Relaxed structures from a DFT study of atomic N adsorbed on Si-terminated TaSi2(10-12)

They can include metastable forms and reference structures, such as a clean host or a free molecule. Learned potentials proposed many of the starting structures, and made any amorphous part.

A slab (NSi60Ta27), relaxed in rev-vdW-DF2 with the first 45 atoms held:
88
Lattice="14.3049 0 0 -4.6427 10.6756 0 0 0 20" pbc="T T F"
Si 10.787 1.638 6
Si 6.519 2.264 6.038
Si -0.298 5.197 6
Si 9.74 5.822 6.038
Si 2.923 8.755 6
Si -1.344 9.381 6.038
Si 13.721 0.529 6.488
Si 2.636 4.087 6.488
Si 5.857 7.646 6.488
Ta 8.317 0.564 6.88
Si 4.068 1.101 6.86
Ta 11.538 4.123 6.88
Si 7.289 4.66 6.86
Ta 0.454 7.681 6.88
Si 10.509 8.218 6.86
Ta 0.257 3.004 7.31
Ta 3.478 6.563 7.31
Ta 6.698 10.121 7.31
Ta 1.67 0.107 7.74
Ta 4.891 3.665 7.74
Ta 8.112 7.224 7.74
Si 9.069 3.049 7.759
Si -2.015 6.607 7.759
Si 1.205 10.166 7.759
Si 12.182 1.921 8.132
Si 1.098 5.48 8.132
Si 4.319 9.038 8.132
Si 6.761 2.045 8.581
Si 2.493 2.671 8.62
Si 9.981 5.604 8.581
Si 5.714 6.229 8.62
Si -1.103 9.162 8.581
Si 8.935 9.788 8.62
Si 9.695 0.936 9.069
Si -1.389 4.494 9.069
Si 1.831 8.053 9.069
Si 0.042 1.508 9.442
Si 3.263 5.067 9.442
Si 6.483 8.625 9.442
Ta 4.291 0.971 9.461
Ta 7.512 4.53 9.461
Ta 10.733 8.088 9.461
Ta 10.536 3.411 9.891
Ta -0.548 6.97 9.891
Ta 2.672 10.528 9.891
Ta 11.942 0.513 10.33
Si 5.046 3.44 10.311
Ta 0.866 4.066 10.296
Si 8.255 6.996 10.309
Ta 4.084 7.628 10.297
Si -2.796 10.573 10.31
Si 8.179 2.328 10.703
Si 11.404 5.873 10.687
Si 0.331 9.431 10.687
Si 2.738 2.482 11.237
Si 12.784 3.064 11.17
Si 5.922 6.012 11.248
Si 1.682 6.623 11.157
Si 9.135 9.534 11.161
Si 4.916 10.199 11.176
Si 5.656 1.353 11.711
Si 8.868 4.908 11.716
Si -2.19 8.415 11.669
Ta 3.511 4.976 12.022
Ta 6.698 8.505 12.022
Ta 0.353 1.358 12.081
Si 10.391 1.93 12.179
Si -0.685 5.476 12.229
Si 2.538 9.045 12.216
Ta 6.542 3.788 12.387
Ta 9.766 7.311 12.371
Ta 3.259 0.249 12.476
Ta 7.91 0.914 12.848
Ta 11.145 4.452 12.816
Ta 0.041 8.047 12.843
Si 1.124 3.845 12.937
Si 4.329 7.41 12.933
Si 12.338 0.164 13.044
Si 4.214 2.689 13.244
Si 7.36 6.21 13.242
N 1.492 0.179 13.411
Si 9.89 9.643 13.499
Si 12.683 2.554 13.582
Si 8.876 3.31 13.618
Si 1.753 6.28 13.567
Si -2.216 6.864 13.624
Si 4.944 9.803 13.579
Si 1.003 10.439 13.635

A slab (NSi60Ta27), relaxed in rev-vdW-DF2 with the first 45 atoms held:
88
Lattice="14.3049 0 0 -4.6427 10.6756 0 0 0 20" pbc="T T F"
Si 10.787 1.638 6
Si 6.519 2.264 6.038
Si -0.298 5.197 6
Si 9.74 5.822 6.038
Si 2.923 8.755 6
Si -1.344 9.381 6.038
Si 13.721 0.529 6.488
Si 2.636 4.087 6.488
Si 5.857 7.646 6.488
Ta 8.317 0.564 6.88
Si 4.068 1.101 6.86
Ta 11.538 4.123 6.88
Si 7.289 4.66 6.86
Ta 0.454 7.681 6.88
Si 10.509 8.218 6.86
Ta 0.257 3.004 7.31
Ta 3.478 6.563 7.31
Ta 6.698 10.121 7.31
Ta 1.67 0.107 7.74
Ta 4.891 3.665 7.74
Ta 8.112 7.224 7.74
Si 9.069 3.049 7.759
Si -2.015 6.607 7.759
Si 1.205 10.166 7.759
Si 12.182 1.921 8.132
Si 1.098 5.48 8.132
Si 4.319 9.038 8.132
Si 6.761 2.045 8.581
Si 2.493 2.671 8.62
Si 9.981 5.604 8.581
Si 5.714 6.229 8.62
Si -1.103 9.162 8.581
Si 8.935 9.788 8.62
Si 9.695 0.936 9.069
Si -1.389 4.494 9.069
Si 1.831 8.053 9.069
Si 0.042 1.508 9.442
Si 3.263 5.067 9.442
Si 6.483 8.625 9.442
Ta 4.291 0.971 9.461
Ta 7.512 4.53 9.461
Ta 10.733 8.088 9.461
Ta 10.536 3.411 9.891
Ta -0.548 6.97 9.891
Ta 2.672 10.528 9.891
Ta 11.949 0.509 10.303
Si 5.051 3.447 10.309
Ta 0.867 4.081 10.304
Si 8.269 7.007 10.311
Ta 4.082 7.631 10.295
Si -2.819 10.557 10.312
Si 8.175 2.319 10.695
Si 11.405 5.879 10.691
Si 0.314 9.438 10.694
Si 12.779 3.072 11.164
Si 1.694 6.641 11.163
Si 9.17 9.579 11.241
Si 4.887 10.182 11.178
Si 2.703 2.459 11.256
Si 5.901 6.035 11.285
Si 5.644 1.36 11.717
Si 8.858 4.923 11.706
Si -2.22 8.477 11.714
Ta 0.288 1.406 12.035
Ta 3.5 4.97 12.032
Ta 6.725 8.571 12.054
Si 10.355 1.966 12.192
Si -0.68 5.506 12.205
Si 2.49 9.043 12.169
Ta 3.327 0.223 12.392
Ta 6.547 3.788 12.378
Ta 9.776 7.335 12.382
Ta 7.914 0.919 12.844
Ta 11.127 4.5 12.839
Ta 0.038 8.042 12.84
Si 1.134 3.91 12.933
Si 12.248 0.559 12.958
Si 4.321 7.557 12.964
Si 4.146 2.665 13.243
Si 7.379 6.222 13.247
Si -3.694 9.779 13.252
Si -1.26 2.975 13.596
Si 8.861 3.336 13.642
Si 1.828 6.373 13.586
Si -2.22 6.886 13.632
Si 1.012 10.431 13.637
Si 5.052 9.923 13.733
N 6.815 9.893 13.734
